Relaxed structures: R-3 Y6WO12(10-11) on P21/m HfSe3(001)

2 cells of Y6WO12(10-11) on 4 of HfSe3(001), with [01-1-1] along [1-10]; the film is strained by +1.9% and −3.5% in the plane and +0.9% along its normal. The learned potential PET-MAD placed the film on the substrate, for up to three pairs of terminations. DFT then relaxed up to 6 Å on each side of the interface, with the rest of the substrate held and the rest of the film rigid, and the same atoms of each slab alone.

The strained slab of R-3 Y6WO12(10-11) alone (72 O, 6 W and 36 Y atoms), relaxed in r2SCAN+rVV10:
114
Lattice="3.723 5.3766 0 -11.1691 5.3766 0 0 0 32" pbc="T T F"
O 0.329 6.008 6.949
O -5.255 8.699 6.949
O 0.294 2.542 7.246
O -5.296 5.234 7.251
Y 2.294 6.032 7.335
Y -3.29 8.723 7.335
O -4.569 3.097 8.379
O 2.4 4 8.387
W -4.001 4.834 8.426
O -10.154 5.786 8.382
O -3.186 6.688 8.386
W -9.584 7.521 8.425
O -2.202 4.313 8.503
O -7.786 7.001 8.502
Y -0.758 6.254 8.772
Y -6.342 8.942 8.773
O -2.147 1.238 9.235
O -7.732 3.926 9.235
O 0.978 2.479 10.127
O -4.606 5.167 10.129
Y -1.326 3.01 10.217
Y -6.91 5.698 10.217
O -0.289 4.906 10.629
Y 1.908 4.877 10.607
O -5.874 7.594 10.628
Y -3.676 7.566 10.607
O -1.513 7.261 10.864
O -7.098 9.948 10.865
O -1.133 1.334 11.768
O -6.718 4.022 11.768
Y -4.565 3.663 12.015
O -2.401 3.739 11.963
Y -10.149 6.351 12.014
O -7.985 6.427 11.962
Y -1.436 5.671 12.482
Y -7.021 8.36 12.482
O 1.866 3.633 12.617
O -3.718 6.321 12.617
O -4.029 1.966 13.344
O -9.613 4.654 13.344
Y -1.804 2.26 13.604
Y -7.388 4.948 13.604
O -0.448 4.248 14.02
O -6.033 6.937 14.02
O 0.64 1.879 14.234
O -4.945 4.567 14.234
W 1.317 3.701 14.472
W -4.267 6.39 14.472
O 1.992 5.521 14.709
O -3.593 8.209 14.709
O -2.503 5.842 14.922
O -8.088 8.53 14.922
Y -4.87 2.453 15.338
Y -10.455 5.142 15.338
O -2.644 2.744 15.6
O -8.228 5.432 15.6
O 0.769 3.769 16.328
O -4.816 6.458 16.328
Y -1.514 4.417 16.461
Y -7.098 7.105 16.461
Y 1.551 6.356 16.94
Y -4.033 9.045 16.94
O -0.604 6.363 17
O -6.188 9.052 17
O -0.002 0.674 17.18
O -5.587 3.363 17.18
O -1.415 2.779 18.064
O -7 5.467 18.064
O -2.675 5.155 18.245
O -8.26 7.843 18.245
Y 0.753 2.474 18.305
Y -4.832 5.163 18.305
Y -1.766 7.101 18.783
Y -7.351 9.79 18.783
O 1.536 5.063 18.918
O -4.048 7.752 18.918
O -4.359 3.396 19.645
O -9.943 6.085 19.645
Y -2.134 3.69 19.905
Y -7.718 6.378 19.905
O -0.771 5.68 20.264
O -6.355 8.368 20.264
O 0.313 3.307 20.517
O -5.272 5.995 20.517
W 0.989 5.159 20.744
W -4.595 7.847 20.744
O -2.043 1.563 21.06
O -7.628 4.252 21.06
O 2.748 4.588 21.219
O -2.837 7.276 21.219
Y 0.411 1.216 21.658
Y -5.174 3.904 21.658
O -2.982 4.161 21.898
O -8.566 6.849 21.898
O 0.353 5.164 22.558
O -5.232 7.852 22.558
Y -1.926 5.825 22.817
Y -7.511 8.513 22.817
O -4.642 2.392 23.312
O -10.227 5.08 23.312
Y -2.438 2.469 23.398
Y -8.023 5.157 23.398
O -0.174 2.125 23.657
O -5.758 4.813 23.657
O -1.711 4.235 24.394
O -7.295 6.923 24.394
O 2.538 3.9 24.543
Y 0.426 4.264 24.498
O -3.046 6.589 24.543
Y -5.159 6.952 24.498
Y -0.319 0.377 24.963
Y -5.903 3.066 24.963
O 1.325 6.282 25.072
O -4.259 8.97 25.072
